Relaxed structures from a DFT study of an adlayer of CH3O on Si-terminated HfSi(210) (axes b < c < a)

They can include metastable forms and reference structures, such as a clean host or a free molecule. Learned potentials proposed many of the starting structures, and made any amorphous part.

A slab (C13H39Hf24O13Si24), relaxed in rev-vdW-DF2 with the first 20 atoms held:
113
Lattice="11.48 0 0 -4.7718 9.3161 0 0 0 25" pbc="T T F"
Si 0.788 1.233 6
Si 4.815 4.577 6
Si -1.598 5.891 6
Si 2.429 9.235 6
Hf 9.566 1.217 6.156
Hf 3.223 2.393 6.156
Hf 7.18 5.875 6.156
Hf 0.837 7.051 6.156
Hf 6.514 2.595 6.669
Hf 0.172 3.771 6.669
Hf 4.129 7.253 6.669
Hf -2.214 8.428 6.669
Si 4.923 0.411 6.825
Si 8.95 3.754 6.825
Si 2.537 5.069 6.825
Si 6.564 8.412 6.825
Si 2.329 3.303 8.543
Si 7.395 4.618 8.543
Si -0.057 7.961 8.543
Si 5.009 9.276 8.543
Hf 0.743 1.127 8.7
Hf 4.699 4.618 8.691
Hf -1.675 5.803 8.798
Hf 2.302 9.303 8.752
Hf 1.657 6.004 9.148
Hf 4.041 1.356 9.186
Hf 9.176 2.482 9.197
Hf 6.832 7.185 9.219
Si 0.094 3.85 9.347
Si 4.086 7.154 9.363
Si 6.499 2.508 9.493
Si -2.317 8.518 9.492
Si -0.167 2.139 10.981
Si 2.55 7.887 11.008
Si 4.792 3.365 11.056
Hf 2.089 3.63 11.222
Si -1.623 4.109 11.21
Hf 7.235 4.55 11.251
Si -2.474 6.761 11.267
Hf -0.124 8.16 11.317
Hf 4.882 9.237 11.275
Hf 4.244 5.853 11.852
Si 6.534 7.089 11.905
Si 3.584 1.464 12.01
Hf 1.285 0.16 12.325
Si 1.59 6.219 12.59
O 8.178 0.429 12.816
Hf 6.439 1.597 12.866
O 10.74 0.588 13.004
O 0.877 4.408 12.999
O 7.206 3.551 13.114
O 0.722 8.996 13.132
O 7.323 7.686 13.36
O 4.451 2.043 13.544
Hf -1.024 5.454 13.45
H 9.484 2.135 13.589
H 2.788 4.041 13.665
H 4.206 8.03 13.682
H -0.265 2.436 13.81
O 4.584 5.519 13.783
C 10.441 1.674 13.869
H 1.604 2.68 13.853
C 1.748 3.763 13.938
C 3.59 8.896 13.966
O 1.71 0.692 14.244
H 7.839 5.172 14.228
O 1.976 6.475 14.254
H 2.625 8.513 14.293
C 0 8.72 14.319
H -1.018 9.134 14.282
C 7.605 4.108 14.361
H -0.101 7.64 14.413
H 8.486 3.581 14.747
O -2.017 6.601 14.728
C 6.775 7.592 14.67
H 8.848 0.132 14.778
O 6.779 1.573 14.802
H 5.865 8.197 14.761
H 10.379 1.319 14.908
C 4.175 2.308 14.926
H 6.551 6.547 14.882
H 1.541 4.097 14.958
O -0.742 4.28 15.034
H 3.144 2.616 15.063
H 6.792 4.013 15.095
H 4.847 3.109 15.247
C 4.434 5.583 15.159
H 0.552 9.102 15.189
H -3.954 7.95 15.366
H 4.352 1.426 15.549
H 3.63 4.92 15.511
H 4.195 6.607 15.5
C 1.435 0.94 15.588
C 1.534 6.471 15.588
H 5.356 5.266 15.685
H 0.453 6.316 15.697
H 1.311 2.021 15.793
H 0.511 0.454 15.948
C -2 6.876 16.096
H 1.792 7.431 16.073
H 2.264 0.586 16.232
C 7.072 1.497 16.153
H 2.027 5.669 16.166
C -0.984 3.889 16.348
H -1.898 7.963 16.273
H 8.015 2.024 16.397
H 7.189 0.445 16.487
H -0.885 2.792 16.455
H -1.17 6.384 16.632
H -2.938 6.544 16.583
H -1.997 4.167 16.699
H 6.27 1.952 16.771
H -0.254 4.349 17.044

A slab (C14H42Hf24O14Si24), relaxed in rev-vdW-DF2 with the first 20 atoms held:
118
Lattice="11.48 0 0 -4.7718 9.3161 0 0 0 25" pbc="T T F"
Si 0.788 1.233 6
Si 4.815 4.577 6
Si -1.598 5.891 6
Si 2.429 9.235 6
Hf 9.566 1.217 6.156
Hf 3.223 2.393 6.156
Hf 7.18 5.875 6.156
Hf 0.837 7.051 6.156
Hf 6.514 2.595 6.669
Hf 0.172 3.771 6.669
Hf 4.129 7.253 6.669
Hf -2.214 8.428 6.669
Si 4.923 0.411 6.825
Si 8.95 3.754 6.825
Si 2.537 5.069 6.825
Si 6.564 8.412 6.825
Si 2.329 3.303 8.543
Si 7.395 4.618 8.543
Si -0.057 7.961 8.543
Si 5.009 9.276 8.543
Hf 0.777 1.096 8.711
Hf 4.694 4.638 8.721
Hf -1.609 5.754 8.711
Hf 2.308 9.294 8.722
Hf 4.037 1.327 9.247
Hf 1.652 5.984 9.246
Hf 9.163 2.518 9.258
Hf 6.778 7.177 9.255
Si 6.46 2.507 9.421
Si 0.096 3.779 9.417
Si 4.074 7.167 9.421
Si -2.29 8.437 9.416
Si -0.145 2.001 11.096
Si 4.921 3.299 11.131
Si -2.535 6.661 11.097
Si 2.535 7.956 11.132
Hf 2.288 3.275 11.192
Hf 7.35 4.551 11.157
Hf -0.1 7.931 11.193
Hf 4.966 9.205 11.161
Hf 1.556 0.061 11.866
Hf 6.765 1.229 11.942
Hf -0.83 4.726 11.864
Hf 4.384 5.886 11.943
Si 9.329 2.369 12.402
Si 6.955 7.006 12.43
O 7.651 3.134 12.794
O 5.277 7.791 12.793
O 1.096 4.209 12.915
O -1.29 8.865 12.921
O 3.099 2.129 13.079
O 0.712 6.786 13.078
Si 4.435 1.016 13.221
Si 2.05 5.675 13.215
H 0.992 2.283 13.634
H -1.403 6.939 13.638
O 0.939 0.361 13.776
H 3.277 4.046 13.787
H 6.328 4.312 13.806
O -1.446 5.016 13.777
H 0.887 8.704 13.786
H 3.953 8.976 13.801
O 7.151 0.847 13.941
O 4.761 5.508 13.941
O 9.723 1.921 13.994
C 0.721 3.275 13.974
C 7.191 3.684 14.049
O 7.33 6.583 14.032
C -1.667 7.931 13.98
C 4.811 8.341 14.047
C 3.477 3.044 14.127
H -0.348 3.321 14.07
C 1.09 7.701 14.126
H -2.736 7.984 14.08
H 2.184 7.691 14.25
H 4.571 3.031 14.253
H 7.991 4.303 14.454
H 5.613 8.952 14.46
H 6.909 2.865 14.712
H 4.519 7.522 14.705
O 4.38 0.793 14.909
H 1.212 3.589 14.891
O 2.001 5.452 14.902
H -1.173 8.242 14.896
H 2.971 2.796 15.06
H 0.586 7.452 15.059
C 1.075 0.551 15.15
C -1.308 5.204 15.151
C 7.175 0.571 15.296
C 4.792 5.236 15.297
H 1.1 1.619 15.421
C 9.702 2.129 15.379
H -1.279 6.272 15.424
C 7.323 6.794 15.416
H 2.002 0.107 15.546
H -0.382 4.757 15.546
H 8.108 0.061 15.601
H 3.971 4.584 15.628
H 5.73 4.735 15.6
H 1.576 9.241 15.623
H 0.232 0.113 15.712
H -0.89 2.682 15.727
H 8.814 2.674 15.726
H -2.152 4.768 15.713
H -3.266 7.345 15.755
H 6.438 7.341 15.77
H 9.722 1.155 15.893
H 7.11 1.484 15.919
H 7.345 5.82 15.932
H 4.722 6.15 15.918
C 4.401 1.322 16.204
C 2.015 5.977 16.199
H 4.974 2.263 16.276
H 2.59 6.917 16.276
H 3.377 1.516 16.573
H 0.99 6.172 16.564
H 4.865 0.593 16.892
H 2.475 5.245 16.887

A slab (C14H42Hf24O14Si24), relaxed in rev-vdW-DF2 with the first 20 atoms held:
118
Lattice="11.48 0 0 -4.7718 9.3161 0 0 0 25" pbc="T T F"
Si 0.788 1.233 6
Si 4.815 4.577 6
Si -1.598 5.891 6
Si 2.429 9.235 6
Hf 9.566 1.217 6.156
Hf 3.223 2.393 6.156
Hf 7.18 5.875 6.156
Hf 0.837 7.051 6.156
Hf 6.514 2.595 6.669
Hf 0.172 3.771 6.669
Hf 4.129 7.253 6.669
Hf -2.214 8.428 6.669
Si 4.923 0.411 6.825
Si 8.95 3.754 6.825
Si 2.537 5.069 6.825
Si 6.564 8.412 6.825
Si 2.329 3.303 8.543
Si 7.395 4.618 8.543
Si -0.057 7.961 8.543
Si 5.009 9.276 8.543
Hf 0.761 1.106 8.698
Hf 4.695 4.621 8.71
Hf 2.312 9.275 8.717
Hf -1.634 5.767 8.756
Hf 6.781 7.147 9.195
Hf 9.184 2.506 9.255
Hf 1.664 5.984 9.252
Si 4.078 7.184 9.348
Hf 4.027 1.31 9.444
Si 6.499 2.466 9.446
Si 0.083 3.807 9.438
Si -2.313 8.412 9.356
Si -0.17 2.057 11.095
Si 4.981 3.412 11.114
Hf -0.152 7.928 11.141
Si 2.568 7.941 11.127
Hf 2.286 3.323 11.218
Hf 7.437 4.481 11.217
Si -2.716 6.746 11.152
Hf 4.996 9.183 11.174
Hf 1.519 0.106 11.714
Hf 4.394 5.935 11.668
Hf -0.839 4.868 11.901
Hf 6.933 1.139 12.051
Si 4.088 1.305 12.182
Si 9.378 2.516 12.452
O 5.843 7.636 12.649
O -1.365 8.993 12.767
O 1.124 4.285 12.898
Si 2.134 5.764 12.933
O 0.667 6.738 12.932
O 7.606 3.048 12.96
O 2.99 2.32 13.144
Si 6.762 6.135 13.217
H 9.741 0.01 13.538
O 5.256 1.335 13.527
O 0.876 0.401 13.602
H 0.453 8.65 13.623
H 0.732 2.456 13.729
H -1.29 7.174 13.716
O -1.469 5.187 13.839
C 5.173 8.264 13.776
O 7.599 0.461 13.886
O 5.252 5.564 13.927
C 0.912 7.736 13.95
H -2.77 8.038 13.945
C -1.698 8.159 13.911
H 4.599 3.249 14.046
H 4.239 7.735 13.98
H 1.976 7.936 13.972
O 9.809 2.063 14.075
C 0.754 3.492 14.054
H 3.141 4.163 14.055
C 3.523 3.164 14.162
C 7.257 3.37 14.307
H 6.199 3.622 14.316
H -0.236 3.813 14.317
H 7.852 4.237 14.618
O 2.46 5.862 14.605
O 7.498 6.644 14.644
H 5.844 8.258 14.637
H -1.322 8.598 14.835
C 5.071 1.126 14.934
H 7.452 2.513 14.947
H 1.445 3.67 14.875
H 0.53 7.407 14.92
C 0.988 0.582 14.974
C 7.859 0.178 15.209
H 4.006 1.022 15.163
H 1.501 1.525 15.233
H 3.258 2.778 15.158
C -1.443 5.43 15.201
H 5.586 0.23 15.274
C 5.021 5.464 15.327
H 8.928 0.014 15.415
C 9.893 2.392 15.441
H -0.001 0.604 15.456
H 5.464 1.981 15.501
H 4.213 4.765 15.532
H -1.305 6.498 15.451
H -3.207 9.103 15.462
H 2.578 8.571 15.561
H -0.582 2.733 15.73
H -0.634 4.884 15.719
H -2.377 5.122 15.697
H 9.183 3.161 15.76
H 5.918 5.076 15.825
H 4.75 6.434 15.772
H 7.543 0.979 15.912
C 2.015 5.79 15.937
H 0.923 5.814 16.036
C 7.451 6.88 16.035
H 9.7 1.501 16.056
H -3.111 7.407 16.34
H 6.588 7.498 16.336
H 2.37 4.859 16.421
H 2.431 6.638 16.51
H 7.418 5.94 16.609

A slab (C14H42Hf24O14Si24), relaxed in rev-vdW-DF2 with the first 20 atoms held:
118
Lattice="11.48 0 0 -4.7718 9.3161 0 0 0 25" pbc="T T F"
Si 0.788 1.233 6
Si 4.815 4.577 6
Si -1.598 5.891 6
Si 2.429 9.235 6
Hf 9.566 1.217 6.156
Hf 3.223 2.393 6.156
Hf 7.18 5.875 6.156
Hf 0.837 7.051 6.156
Hf 6.514 2.595 6.669
Hf 0.172 3.771 6.669
Hf 4.129 7.253 6.669
Hf -2.214 8.428 6.669
Si 4.923 0.411 6.825
Si 8.95 3.754 6.825
Si 2.537 5.069 6.825
Si 6.564 8.412 6.825
Si 2.329 3.303 8.543
Si 7.395 4.618 8.543
Si -0.057 7.961 8.543
Si 5.009 9.276 8.543
Hf 0.76 1.103 8.712
Hf 4.694 4.627 8.689
Hf 2.312 9.275 8.714
Hf -1.63 5.769 8.76
Hf 6.788 7.145 9.197
Hf 9.191 2.499 9.27
Hf 1.67 5.981 9.264
Si 4.083 7.182 9.34
Si 6.5 2.471 9.429
Si 0.089 3.797 9.442
Si -2.315 8.42 9.394
Hf 4.028 1.306 9.457
Si -0.154 2.04 11.129
Si 4.98 3.412 11.069
Si 2.575 7.954 11.117
Hf 4.972 9.205 11.148
Hf 2.291 3.317 11.223
Hf 7.405 4.537 11.179
Si -2.662 6.74 11.165
Hf -0.129 7.941 11.151
Hf 4.264 5.879 11.66
Hf 1.453 0.022 11.857
Hf -0.807 4.86 11.905
Hf 6.944 1.184 12.01
Si 4.107 1.346 12.199
Si 9.337 2.594 12.426
O 6.317 8.094 12.66
O -1.317 9.032 12.772
O 7.556 3.123 12.929
O 1.149 4.269 12.921
Si 6.816 6.35 13.025
O 0.692 6.804 12.98
O 3.107 2.441 13.187
Si 2.077 5.756 13.178
O 5.302 1.35 13.534
H 10.235 0.421 13.635
H 0.692 2.39 13.612
H 0.721 8.745 13.642
H 3.458 4.367 13.748
O 5.208 5.975 13.701
O 7.701 0.458 13.787
O 1.149 0.561 13.767
O -1.377 5.231 13.821
H -1.162 7.245 13.762
H 4.588 8.168 13.785
C 5.567 8.653 13.78
H 4.796 3.319 14.012
C 0.778 3.389 14.022
C 1.033 7.774 13.994
H 2.126 7.821 14.046
H -2.65 8.069 14.05
C -1.583 8.223 13.956
O 9.732 2.249 14.079
C 3.713 3.363 14.079
C 7.302 3.558 14.266
H 6.317 4.029 14.283
H -0.174 3.742 14.359
H 8.065 4.293 14.537
O 7.572 6.625 14.514
H 6.108 8.488 14.714
H 1.513 3.457 14.818
H -1.186 8.704 14.847
C 5.083 1.24 14.947
H 7.32 2.7 14.937
O 1.914 5.562 14.885
H 0.594 7.501 14.956
C 7.873 0.271 15.14
C 1.317 0.761 15.126
H 3.372 3.206 15.114
C 4.877 5.908 15.086
H 4.011 1.26 15.163
H 3.933 5.386 15.195
C -1.264 5.451 15.186
H 5.497 0.311 15.343
H 2.108 1.503 15.343
H -1.286 6.525 15.446
H 4.128 9.273 15.401
H 5.556 2.076 15.479
C 9.848 2.394 15.465
H 4.775 6.911 15.525
H 0.394 1.129 15.599
H -0.319 5.059 15.599
H 5.647 5.353 15.635
H 2.449 8.794 15.559
H -3.173 9.152 15.654
H 7.667 1.163 15.759
H -0.75 2.979 15.765
H -2.088 4.984 15.751
H 9.962 1.407 15.94
H 8.977 2.877 15.934
C 7.526 6.769 15.913
C 2.027 6.033 16.193
H 2.651 6.939 16.281
H -3.019 7.234 16.262
H 6.692 7.4 16.264
H 7.448 5.787 16.416
H 1.033 6.269 16.617
H 2.477 5.251 16.836

A slab (C14H42Hf24O14Si24), relaxed in rev-vdW-DF2 with the first 20 atoms held:
118
Lattice="11.48 0 0 -4.7718 9.3161 0 0 0 25" pbc="T T F"
Si 0.788 1.233 6
Si 4.815 4.577 6
Si -1.598 5.891 6
Si 2.429 9.235 6
Hf 9.566 1.217 6.156
Hf 3.223 2.393 6.156
Hf 7.18 5.875 6.156
Hf 0.837 7.051 6.156
Hf 6.514 2.595 6.669
Hf 0.172 3.771 6.669
Hf 4.129 7.253 6.669
Hf -2.214 8.428 6.669
Si 4.923 0.411 6.825
Si 8.95 3.754 6.825
Si 2.537 5.069 6.825
Si 6.564 8.412 6.825
Si 2.329 3.303 8.543
Si 7.395 4.618 8.543
Si -0.057 7.961 8.543
Si 5.009 9.276 8.543
Hf 0.751 1.11 8.695
Hf 4.68 4.642 8.745
Hf -1.616 5.757 8.686
Hf 2.3 9.312 8.745
Hf 4.021 1.314 9.201
Hf 1.633 5.963 9.211
Si 6.435 2.529 9.336
Hf 9.136 2.51 9.35
Hf 6.758 7.148 9.262
Si 4.045 7.188 9.314
Si 0.067 3.779 9.409
Si -2.322 8.456 9.377
Si -2.483 6.71 11.015
Si -0.107 1.994 11.096
Si 4.839 3.16 11.074
Si 2.442 7.84 11.051
Hf 2.252 3.246 11.21
Hf -0.126 7.915 11.2
Hf 4.792 9.222 11.255
Hf 7.18 4.636 11.462
Hf 6.772 1.315 11.677
Hf 4.338 5.943 11.65
Hf -0.768 4.849 11.85
Hf 1.631 0.143 11.854
Si 6.807 7.351 11.931
Si 9.244 2.708 12.123
O 1.208 4.567 12.849
O -1.13 9.221 12.798
O 5.263 7.669 12.871
O 8.193 0.409 12.956
O 7.627 3.014 12.989
O 5.582 4.936 13.022
Si 3.773 1.731 13.128
Si 1.387 6.4 13.113
O 7.582 6.326 13.171
O 10.118 2.16 13.52
O 3.091 6.008 13.543
O 5.478 1.265 13.66
H 1.124 2.699 13.725
H 5.491 3.099 13.831
O -1.327 5.08 13.845
H -1.763 7.506 13.773
H 3.377 7.891 13.772
O 1.277 0.241 13.905
H 10.132 0.064 14.02
C 1.262 3.741 14.038
H 4.013 4.051 14.009
C 5.104 4.089 14.014
C -1.109 8.363 13.969
H 1.89 8.792 13.98
C 2.981 8.869 13.973
H -0.087 8.028 14.098
C 5.572 8.32 14.13
H 6.629 8.212 14.261
C 7.814 3.047 14.413
H 2.244 3.877 14.478
H 8.653 3.703 14.594
C 7.347 6.188 14.563
O 3.261 1.869 14.747
H 8.041 2.041 14.749
H 0.484 4.044 14.732
H 6.29 6.238 14.828
O 0.986 6.475 14.768
H -1.424 8.932 14.84
C 10.327 2.126 14.908
H 6.934 3.414 14.926
H 7.722 5.226 14.881
C 3.482 6.071 14.928
H 5.433 4.415 15.019
H 4.564 6.017 14.979
H 5.026 7.881 14.963
H 3.339 9.213 14.96
C 5.668 1.19 15.09
H -0.11 1.881 15.079
H 7.889 6.968 15.113
C -1.364 5.37 15.201
C 1.212 0.186 15.291
H 6.687 0.909 15.325
H 9.716 1.353 15.414
H -1.354 3.075 15.413
H -1.509 6.444 15.403
H 3.18 7.009 15.392
H 4.993 0.458 15.543
H 3.043 5.252 15.511
H 5.496 2.16 15.563
H -2.193 4.862 15.734
H -0.449 5.07 15.743
H -2.864 8.763 15.741
H -4.559 9.225 15.679
H 1.447 1.148 15.758
C 3.27 2.432 16.024
C 0.988 7.082 16.026
H 3.969 3.281 16.126
H 1.641 7.969 16.078
H 2.267 2.812 16.296
H -0.027 7.41 16.312
H 3.55 1.678 16.786
H 1.332 6.364 16.795

A slab (C16H48Hf24O16Si24), relaxed in rev-vdW-DF2 with the first 20 atoms held:
128
Lattice="11.48 0 0 -4.7718 9.3161 0 0 0 25" pbc="T T F"
Si 0.788 1.233 6
Si 4.815 4.577 6
Si -1.598 5.891 6
Si 2.429 9.235 6
Hf 9.566 1.217 6.156
Hf 3.223 2.393 6.156
Hf 7.18 5.875 6.156
Hf 0.837 7.051 6.156
Hf 6.514 2.595 6.669
Hf 0.172 3.771 6.669
Hf 4.129 7.253 6.669
Hf -2.214 8.428 6.669
Si 4.923 0.411 6.825
Si 8.95 3.754 6.825
Si 2.537 5.069 6.825
Si 6.564 8.412 6.825
Si 2.329 3.303 8.543
Si 7.395 4.618 8.543
Si -0.057 7.961 8.543
Si 5.009 9.276 8.543
Hf 0.762 1.122 8.72
Hf 4.706 4.63 8.719
Hf -1.624 5.78 8.719
Hf 2.32 9.288 8.719
Hf 4.037 1.328 9.25
Hf 9.177 2.498 9.248
Hf 1.651 5.987 9.25
Hf 6.791 7.157 9.247
Si 6.481 2.502 9.435
Si 0.072 3.803 9.429
Si 4.096 7.16 9.435
Si -2.313 8.461 9.43
Si -0.228 2.089 11.085
Si 4.913 3.257 11.088
Si -2.613 6.747 11.084
Si 2.528 7.915 11.088
Hf 2.246 3.319 11.171
Hf 7.358 4.553 11.17
Hf -0.14 7.976 11.173
Hf 4.972 9.211 11.171
Hf 1.516 0.187 11.943
Hf -0.872 4.843 11.942
Hf 6.773 1.123 11.952
Hf 4.389 5.781 11.954
O 9.25 1.272 12.893
O 3.079 2.114 12.893
O 1.016 4.195 12.949
O 6.861 5.933 12.886
O 0.697 6.778 12.899
O 7.345 3.038 12.951
O 4.96 7.7 12.952
O -1.369 8.851 12.952
Si 4.403 0.985 13.066
Si 9.108 3.006 13.064
Si 2.017 5.646 13.066
Si 6.723 7.667 13.064
H 0.886 2.383 13.846
H 8.247 4.752 13.842
H -1.502 7.041 13.849
H 10.634 0.094 13.855
H 2.934 3.927 13.851
H 5.8 3.991 13.851
H 0.548 8.586 13.865
H 3.412 8.647 13.852
O 7.033 0.625 13.968
O 1.256 0.691 13.96
O 4.65 5.283 13.968
O -1.128 5.35 13.958
C 10.004 0.926 14.081
C 3.241 2.93 14.079
C 6.48 3.191 14.116
C 0.632 3.402 14.111
C 7.619 5.586 14.071
C 0.856 7.588 14.089
C 4.094 7.849 14.116
C -1.754 8.06 14.115
H -0.785 1.725 14.297
H 5.969 2.257 14.285
H 4.292 3.023 14.295
H -0.425 3.532 14.275
H -3.167 6.382 14.283
H 3.585 6.913 14.284
H 1.906 7.68 14.31
H -2.811 8.192 14.28
O 4.429 0.883 14.783
O 9.042 3.09 14.781
O 2.048 5.539 14.783
O 6.655 7.745 14.781
H 9.343 0.741 14.915
H 2.705 2.504 14.914
H 6.962 5.401 14.908
H 0.317 7.158 14.921
H 7.09 3.402 14.991
H 1.155 3.774 14.989
H 4.703 8.059 14.992
H -1.23 8.431 14.992
C 7.014 0.466 15.337
C 1.118 0.771 15.33
C 4.632 5.124 15.337
C -1.27 5.427 15.328
H 7.951 0.009 15.719
H 0.106 0.509 15.685
H 1.295 1.798 15.71
H 3.832 4.451 15.691
H 5.571 4.672 15.719
H -2.284 5.17 15.68
H -1.089 6.453 15.711
H 1.438 9.114 15.692
H 1.825 0.116 15.869
H 6.896 1.422 15.876
H -0.567 4.768 15.867
H 4.509 6.08 15.876
C 4.347 1.349 16.1
C 9.371 2.751 16.099
C 1.961 5.998 16.103
C 6.994 7.406 16.096
H -3.393 7.322 16.244
H 4.917 2.284 16.254
H -1.017 2.666 16.253
H 2.528 6.935 16.261
H 3.31 1.536 16.417
H 8.915 1.802 16.417
H 0.923 6.179 16.42
H 6.541 6.455 16.416
H 4.764 0.59 16.784
H 9 3.535 16.781
H 2.381 5.237 16.784
H 6.627 8.188 16.783

A slab (C16H48Hf24O16Si24), relaxed in rev-vdW-DF2 with the first 20 atoms held:
128
Lattice="11.48 0 0 -4.7718 9.3161 0 0 0 25" pbc="T T F"
Si 0.788 1.233 6
Si 4.815 4.577 6
Si -1.598 5.891 6
Si 2.429 9.235 6
Hf 9.566 1.217 6.156
Hf 3.223 2.393 6.156
Hf 7.18 5.875 6.156
Hf 0.837 7.051 6.156
Hf 6.514 2.595 6.669
Hf 0.172 3.771 6.669
Hf 4.129 7.253 6.669
Hf -2.214 8.428 6.669
Si 4.923 0.411 6.825
Si 8.95 3.754 6.825
Si 2.537 5.069 6.825
Si 6.564 8.412 6.825
Si 2.329 3.303 8.543
Si 7.395 4.618 8.543
Si -0.057 7.961 8.543
Si 5.009 9.276 8.543
Hf 0.757 1.117 8.714
Hf 4.702 4.624 8.748
Hf -1.621 5.764 8.705
Hf 2.326 9.267 8.716
Hf 9.182 2.502 9.238
Hf 6.786 7.166 9.233
Hf 4.022 1.316 9.276
Hf 1.667 5.973 9.272
Si 6.497 2.478 9.393
Si 0.073 3.802 9.411
Si -2.311 8.441 9.39
Si 4.114 7.151 9.486
Si 4.998 3.236 11.037
Si -0.234 2.143 11.086
Si -2.629 6.732 11.054
Si 2.536 7.929 11.102
Hf 2.233 3.288 11.225
Hf 7.349 4.577 11.159
Hf -0.13 7.965 11.2
Hf 4.948 9.271 11.177
Hf 1.541 0.201 11.785
Hf 6.752 1.175 11.913
Hf -0.925 4.809 11.915
Hf 4.284 5.833 12.28
Si 4.106 1.159 12.485
O 3.544 3.888 12.786
O -1.425 8.791 12.781
O 9.302 1.337 12.938
O 7.307 3.119 12.913
O 6.764 5.975 12.892
O 1.033 4.443 12.983
O 4.96 7.813 12.994
Si 9.045 3.046 13.124
O 0.635 7.086 13.138
Si 6.734 7.737 13.079
Si 1.868 5.934 13.389
H 0.899 2.54 13.701
H 10.855 0.299 13.771
O 1.417 0.89 13.811
H 5.774 4.189 13.778
O 7.006 0.808 13.914
H 8.126 4.772 13.885
O -1.219 5.408 13.883
H -1.463 7.135 13.903
H 3.498 8.912 13.877
H 5.701 2.426 14.013
C 6.341 3.296 13.995
C 0.613 3.531 14.042
C -1.774 8.162 14.024
H 0.493 8.946 14.026
C 10.15 1.052 14.072
H 2.747 2.59 14.125
C 3.313 3.512 14.136
C 7.539 5.641 14.081
H -0.458 3.623 14.156
H -3.204 6.415 14.233
C 4.103 8.06 14.154
H -2.841 8.242 14.162
O 4.314 1.192 14.268
H -0.718 1.912 14.285
O 4.684 5.599 14.338
H 3.485 7.187 14.324
C 0.815 7.954 14.284
H 1.87 8.003 14.513
H 4.26 3.381 14.631
H 2.796 4.289 14.681
O 8.918 3.104 14.833
O 6.689 7.871 14.794
H 9.569 0.784 14.945
H 6.882 3.394 14.933
H 6.888 5.516 14.934
H -1.306 8.68 14.851
H 1.067 3.82 14.986
H 4.735 8.181 15.03
O 1.715 5.758 15.086
H 0.277 7.558 15.138
C 1.262 0.953 15.184
C 7.045 0.753 15.292
C -1.282 5.499 15.264
H 0.248 0.691 15.531
C 4.204 1.458 15.636
H 1.45 1.973 15.575
H -1.084 6.527 15.618
H 6.188 0.219 15.732
H 7.939 0.212 15.666
H 1.951 0.292 15.728
H -2.279 5.24 15.66
C 4.679 5.478 15.708
H 7.07 1.748 15.761
H -0.546 4.858 15.773
H 3.287 1.995 15.918
H 5.047 2.069 16.005
C 9.399 2.83 16.123
H 3.842 4.872 16.103
H 5.595 4.964 16.082
H -3.196 7.568 16.118
C 7.18 7.593 16.078
H 4.21 0.512 16.215
H -0.978 2.825 16.181
H 4.633 6.46 16.223
C 1.785 6.286 16.382
H 2.449 7.165 16.45
H 9.043 1.856 16.493
H 6.814 6.631 16.465
H 0.786 6.583 16.747
H 9.031 3.602 16.82
H 6.839 8.38 16.773
H 2.171 5.516 17.071

A slab (C16H48Hf24O16Si24), relaxed in rev-vdW-DF2 with the first 20 atoms held:
128
Lattice="11.48 0 0 -4.7718 9.3161 0 0 0 25" pbc="T T F"
Si 0.788 1.233 6
Si 4.815 4.577 6
Si -1.598 5.891 6
Si 2.429 9.235 6
Hf 9.566 1.217 6.156
Hf 3.223 2.393 6.156
Hf 7.18 5.875 6.156
Hf 0.837 7.051 6.156
Hf 6.514 2.595 6.669
Hf 0.172 3.771 6.669
Hf 4.129 7.253 6.669
Hf -2.214 8.428 6.669
Si 4.923 0.411 6.825
Si 8.95 3.754 6.825
Si 2.537 5.069 6.825
Si 6.564 8.412 6.825
Si 2.329 3.303 8.543
Si 7.395 4.618 8.543
Si -0.057 7.961 8.543
Si 5.009 9.276 8.543
Hf 0.758 1.117 8.714
Hf 4.702 4.623 8.748
Hf -1.621 5.764 8.705
Hf 2.325 9.266 8.716
Hf 9.182 2.502 9.238
Hf 6.786 7.166 9.233
Hf 4.021 1.316 9.275
Hf 1.668 5.973 9.273
Si 6.497 2.477 9.393
Si 0.074 3.802 9.412
Si -2.311 8.44 9.39
Si 4.114 7.15 9.487
Si 4.998 3.234 11.037
Si -0.234 2.143 11.086
Si -2.629 6.731 11.054
Si 2.536 7.928 11.102
Hf 2.233 3.286 11.226
Hf 7.349 4.576 11.159
Hf -0.13 7.964 11.197
Hf 4.948 9.27 11.177
Hf 1.54 0.2 11.785
Hf 6.751 1.173 11.913
Hf -0.924 4.809 11.916
Hf 4.284 5.829 12.28
Si 4.105 1.157 12.486
O 3.545 3.884 12.786
O -1.425 8.788 12.78
O 9.302 1.336 12.938
O 7.309 3.116 12.912
O 6.765 5.972 12.893
O 1.033 4.437 12.987
O 4.962 7.81 12.993
Si 9.047 3.045 13.124
O 0.632 7.077 13.131
Si 6.735 7.734 13.078
Si 1.868 5.928 13.389
H 0.897 2.536 13.707
H 10.854 0.295 13.772
O 1.417 0.887 13.813
H 5.776 4.187 13.778
O 7.007 0.805 13.914
H 8.127 4.769 13.887
O -1.219 5.404 13.886
H -1.463 7.132 13.903
H 3.499 8.91 13.876
H 5.701 2.424 14.011
C 6.342 3.293 13.994
C 0.613 3.527 14.048
C -1.774 8.159 14.023
H 0.494 8.942 14.013
C 10.149 1.049 14.073
H 2.747 2.587 14.126
C 3.314 3.509 14.137
C 7.539 5.638 14.082
H -0.457 3.623 14.165
H -3.204 6.412 14.234
C 4.104 8.057 14.152
H -2.84 8.24 14.164
O 4.316 1.189 14.267
H -0.718 1.908 14.286
O 4.685 5.596 14.338
H 3.486 7.184 14.321
C 0.816 7.95 14.273
H 1.872 7.999 14.498
H 4.261 3.377 14.632
H 2.798 4.287 14.682
O 8.919 3.102 14.833
O 6.69 7.868 14.794
H -1.304 8.677 14.85
H 9.568 0.781 14.945
H 6.883 3.389 14.933
H 6.888 5.513 14.934
H 1.071 3.815 14.99
H 4.736 8.176 15.028
O 1.714 5.757 15.086
H 0.281 7.557 15.131
C 1.261 0.949 15.186
C 7.044 0.748 15.291
C -1.281 5.497 15.267
H 0.248 0.688 15.532
C 4.204 1.454 15.636
H 1.45 1.968 15.578
H -1.081 6.526 15.619
H 6.187 0.21 15.728
H 7.938 0.207 15.665
H 1.95 0.286 15.73
H -2.278 5.241 15.664
C 4.68 5.475 15.708
H 7.066 1.74 15.763
H -0.545 4.856 15.776
H 3.287 1.989 15.916
H 5.047 2.064 16.005
C 9.397 2.828 16.124
H 3.843 4.871 16.104
H 5.596 4.961 16.081
H -3.196 7.565 16.118
C 7.181 7.59 16.078
H 4.21 0.506 16.214
H -0.98 2.825 16.185
H 4.635 6.458 16.222
C 1.789 6.292 16.379
H 2.454 7.171 16.44
H 9.042 1.853 16.493
H 6.814 6.628 16.464
H 0.791 6.593 16.745
H 9.025 3.598 16.821
H 6.839 8.377 16.773
H 2.175 5.525 17.071
